Relaxed structures: amorphous SiO2/HfO2 with an oxide layer of 75% Rb and 25% Ba

Each slab has the added oxide between SiO2 below and HfO2 above. Learned potentials melted, quenched and relaxed it. DFT then relaxed only its middle, for up to 12 steps.

A slab (Ba2Hf24O101Rb6Si24), relaxed in r2SCAN:
157
Lattice="10.5 0 0 0 10.5 0 0 0 29" pbc="T T F"
O 7.371 4.934 5.035
O 4.651 5.591 5.007
O 2.756 3.813 5.243
O 6.246 7.569 5.221
O 1.428 1.684 5.282
O 9.384 2.866 5.277
O 9.777 0.232 5.546
Si 6.162 5.963 5.524
O 4.251 1.66 5.709
Si 3.29 5.213 5.825
O 2.093 6.323 5.838
O 6.211 10.37 5.847
Si 10.389 1.69 5.85
Si 2.782 2.344 5.931
O 6.855 2.518 5.886
Si 8.045 3.649 5.863
O 8.3 8.687 5.995
O 0.492 8.458 6.185
Si 6.706 8.83 6.167
Si 5.757 1.38 6.322
Si 9.676 9.382 6.43
Si 1.117 7.121 6.876
O 6.214 5.723 7.129
O 2.8 9.997 7.223
O 8.59 4.231 7.303
O 3.717 4.89 7.355
O 10.267 6.33 7.362
O 10.495 1.789 7.482
O 2.528 2.356 7.549
O 6.161 8.542 7.664
O 5.701 1.542 7.935
O 9.468 9.701 8.001
Si 9.78 4.975 8.128
O 2.06 7.514 8.147
O 0.676 4.146 8.167
Si 5.046 5.304 8.161
Si 1.121 2.605 8.323
Si 2.427 9.165 8.452
O 5.287 3.927 9.112
Si 6.22 7.942 9.138
O 5.084 6.677 9.16
Si 5.294 2.275 9.283
O 1.118 9.636 9.403
O 9.081 5.061 9.537
Si 10.042 9.874 9.482
O 3.543 9.327 9.739
O 3.928 1.606 9.913
O 1.133 2.283 9.918
O 7.476 7.168 9.859
O 6.36 9.352 10.001
O 9.588 0.791 10.152
O 6.454 1.679 10.322
O 9.509 8.705 10.526
Si 3.655 0.168 10.675
Si 6.398 0.165 10.95
Si 10.403 1.966 10.949
Si 8.804 4.744 11.094
Si 8.526 7.537 11.054
O 9.656 3.356 11.352
Rb 1.499 7.642 11.502
O 9.395 6.259 11.598
O 4.949 0.044 11.688
O 2.399 0.132 11.658
O 7.386 4.629 11.749
Rb 5.306 6.199 11.993
O 7.591 0.129 12.064
O 0.316 1.384 12.402
O 7.667 8.039 12.368
Si 1.609 0.562 13.015
Rb 6.494 2.702 13.226
Si 7.721 9.452 13.203
O 1.082 9.618 13.596
O 2.404 1.43 14.046
O 9.064 9.482 14.086
O 6.437 9.701 14.142
O 0.078 7.256 14.382
O 5.598 6.787 14.624
Si 0.041 8.824 14.606
Rb 9.435 1.466 15.211
Ba 8.242 6.071 15.178
Rb 2.693 6.387 15.432
Hf 5.71 8.433 15.505
O 7.526 3.658 15.681
Ba 4.163 1.39 15.778
O 0.32 9.284 16.131
O 3.993 9.054 16.26
O 3.399 3.588 16.352
O 7.315 8.286 16.597
Rb 0.622 3.741 17
O 8.924 2.241 17.639
Hf 7.473 3.627 17.631
O 8.787 5.243 17.721
O 5.622 2.673 17.805
O 5.712 0.062 17.939
O 2.218 0.256 17.904
O 5.776 5.273 17.901
O 2.432 5.441 17.93
Hf 4.077 4.137 18.059
Hf 0.558 9.302 18.173
O 9.135 10.078 18.218
Hf 3.902 9.426 18.27
Hf 7.282 9.196 18.428
O 0.06 7.458 18.752
O 5.321 8.104 18.75
O 2.392 8.254 18.805
Hf 9.148 1.349 19.421
O 0.436 2.371 19.419
O 3.686 2.606 19.408
Hf 5.695 1.462 19.501
Hf 9.162 6.133 19.458
Hf 1.985 6.408 19.515
O 7.695 7.577 19.471
Hf 2.082 1.37 19.638
O 7.427 2.478 19.636
Hf 5.881 6.366 19.575
O 3.956 0.04 20.013
O 3.966 5.508 19.977
O 0.526 10.347 19.988
O 7.302 10.49 20.033
O 7.43 5.132 20.079
O 0.418 5.235 20.056
O 2.18 1.162 21.685
O 5.674 1.161 21.679
O 9.183 1.164 21.677
O 2.18 6.411 21.681
O 5.678 6.412 21.681
O 9.181 6.414 21.679
O 2.178 3.889 21.875
O 5.675 3.89 21.87
O 9.177 3.892 21.871
O 2.181 9.137 21.873
O 5.676 9.14 21.877
O 9.18 9.143 21.873
Hf 0.427 5.008 22.164
Hf 3.927 5.009 22.166
Hf 7.427 5.009 22.164
Hf 0.431 10.26 22.166
Hf 3.928 10.258 22.17
Hf 7.428 10.257 22.164
Hf 2.178 2.424 23.266
Hf 5.676 2.423 23.26
Hf 9.178 2.422 23.259
Hf 2.178 7.673 23.264
Hf 5.678 7.672 23.265
Hf 9.179 7.675 23.261
O 0.428 1.134 23.636
O 3.929 1.135 23.639
O 7.429 1.133 23.63
O 0.429 6.385 23.633
O 3.928 6.384 23.636
O 7.429 6.384 23.633
O 0.425 3.575 23.69
O 3.928 3.576 23.692
O 7.425 3.573 23.686
O 0.429 8.827 23.691
O 3.927 8.825 23.697
O 7.428 8.825 23.69

A slab (Ba2Hf24O101Rb6Si24), relaxed in r2SCAN:
157
Lattice="10.5 0 0 0 10.5 0 0 0 30" pbc="T T F"
O 0.847 8.879 5.403
O 0.932 1.259 5.619
O 0.265 6.257 5.73
O 2.784 7.264 5.745
Si 1.23 7.497 6.173
O 1.045 3.868 6.324
Si 0.783 10.255 6.254
O 8.918 4.305 6.392
O 5.348 8.243 6.356
O 4.71 5.647 6.483
Si 10.377 4.962 6.637
Si 4.135 7.156 6.602
Si 1.398 2.364 6.748
O 9.794 10.191 6.851
O 8.168 1.87 6.974
O 2.973 2.084 7.049
O 4.761 0.127 7.14
O 6.418 3.913 7.17
Si 7.937 3.423 7.347
O 2.071 10.156 7.273
Si 5.804 9.42 7.424
O 7.31 9.97 7.355
Si 8.584 0.428 7.598
Si 3.33 0.616 7.679
Si 5.347 4.935 7.799
O 1.03 7.616 7.803
O 0.608 2.029 8.129
O 10.328 5.417 8.199
O 3.703 7.353 8.161
O 4.253 4.157 8.708
O 5.888 6.121 8.821
O 8.192 3.64 8.921
O 5.713 8.797 8.927
Si 0.256 6.779 8.968
O 9.165 0.664 9.119
Si 4.938 7.411 9.218
O 3.46 0.611 9.286
Si 0.054 1.45 9.555
O 9.798 7.809 9.772
O 1.388 6.332 10.021
Si 3.986 3.902 10.303
O 10.05 2.742 10.445
Si 8.468 3.061 10.42
O 0.957 0.645 10.52
O 7.846 9.317 10.618
Si 4.202 0.875 10.738
O 4.523 2.469 10.726
O 2.379 4.018 10.737
O 4.307 7.418 10.673
Rb 1.993 8.902 10.83
O 5.65 0.137 10.874
O 7.628 1.738 10.885
Si 8.928 8.219 11.114
Si 7.203 0.197 11.25
O 4.758 4.942 11.27
Si 1.62 5.368 11.279
O 8.227 4.189 11.547
O 8.499 6.759 11.668
Si 4.303 6.364 11.94
O 3.372 0.439 12.003
O 0.205 5.14 12.023
Si 9.054 5.357 12.337
O 2.665 6.14 12.27
O 9.67 8.946 12.394
Ba 1.429 1.794 12.84
O 7.523 10.486 12.848
O 5.195 6.963 13.043
Si 8.973 10.004 13.536
O 9.885 0.763 13.77
O 8.853 5.322 13.89
Rb 4.934 9.665 13.97
Rb 7.472 2.754 14.392
Rb 0.552 7.189 14.546
Ba 6.698 6.556 14.937
O 8.666 9.098 14.861
O 2.314 1.35 15.455
O 3.723 6.525 15.461
Rb 3.667 3.876 15.868
O 7.754 0.628 16.199
O 3.316 9.06 16.212
O 5.051 1.26 16.346
O 6.282 4.586 16.294
Rb 10.35 1.572 16.509
Si 8.176 9.556 16.494
Si 3.234 7.473 16.61
O 6.9 8.485 16.579
Hf 3.297 0.486 16.837
O 1.653 7.144 17.071
O 9.664 9.291 17.268
Hf 6.507 1.268 17.766
O 7.789 2.928 17.883
O 4.195 7.245 17.997
Hf 6.497 4.486 18.175
O 10.357 3.467 18.347
O 9.754 6.572 18.337
O 7.505 9.975 18.257
O 5.209 2.977 18.423
Hf 0.574 8.314 18.437
O 4.944 10.173 18.401
O 6.84 6.515 18.514
Hf 6.097 8.403 18.528
O 2.897 1.539 18.653
O 2.046 9.64 18.668
Hf 0.692 5.165 18.782
O 2.638 4.62 18.959
Hf 3.763 3.041 19.745
Hf 8.903 2.964 19.718
O 1.662 6.941 19.67
O 7.474 1.395 19.826
Hf 3.55 6.491 19.828
O 7.744 4.655 19.892
Hf 8.433 6.581 19.888
Hf 3.567 10.239 19.85
Hf 8.587 10.201 19.989
O 7.381 8.379 20.138
O 9.983 8.524 20.208
O 9.98 1.226 20.316
O 4.783 4.894 20.297
O 4.549 8.342 20.287
O 10.173 4.931 20.431
O 4.626 1.335 20.483
O 3.551 3.105 21.997
O 8.798 3.103 21.993
O 3.546 6.597 21.999
O 8.795 6.597 22.001
O 3.549 10.096 22
O 8.797 10.094 21.999
O 0.824 3.1 22.194
O 6.075 3.098 22.189
O 0.821 6.599 22.202
O 6.072 6.597 22.196
O 0.823 10.096 22.197
O 6.073 10.097 22.194
Hf 4.961 1.349 22.483
Hf 10.211 1.348 22.48
Hf 4.958 4.848 22.482
Hf 10.208 4.848 22.486
Hf 4.958 8.346 22.483
Hf 10.209 8.348 22.489
Hf 2.296 3.099 23.581
Hf 7.545 3.099 23.578
Hf 2.295 6.597 23.586
Hf 7.543 6.597 23.584
Hf 2.294 10.097 23.584
Hf 7.543 10.096 23.582
O 8.837 1.351 23.948
O 1.148 1.349 24.007
O 6.398 1.35 24.007
O 3.589 1.35 23.953
O 1.146 4.846 24.013
O 3.587 4.848 23.955
O 6.396 4.847 24.007
O 8.837 4.847 23.958
O 3.586 8.347 23.954
O 6.395 8.348 24.01
O 8.836 8.348 23.959
O 1.146 8.35 24.017
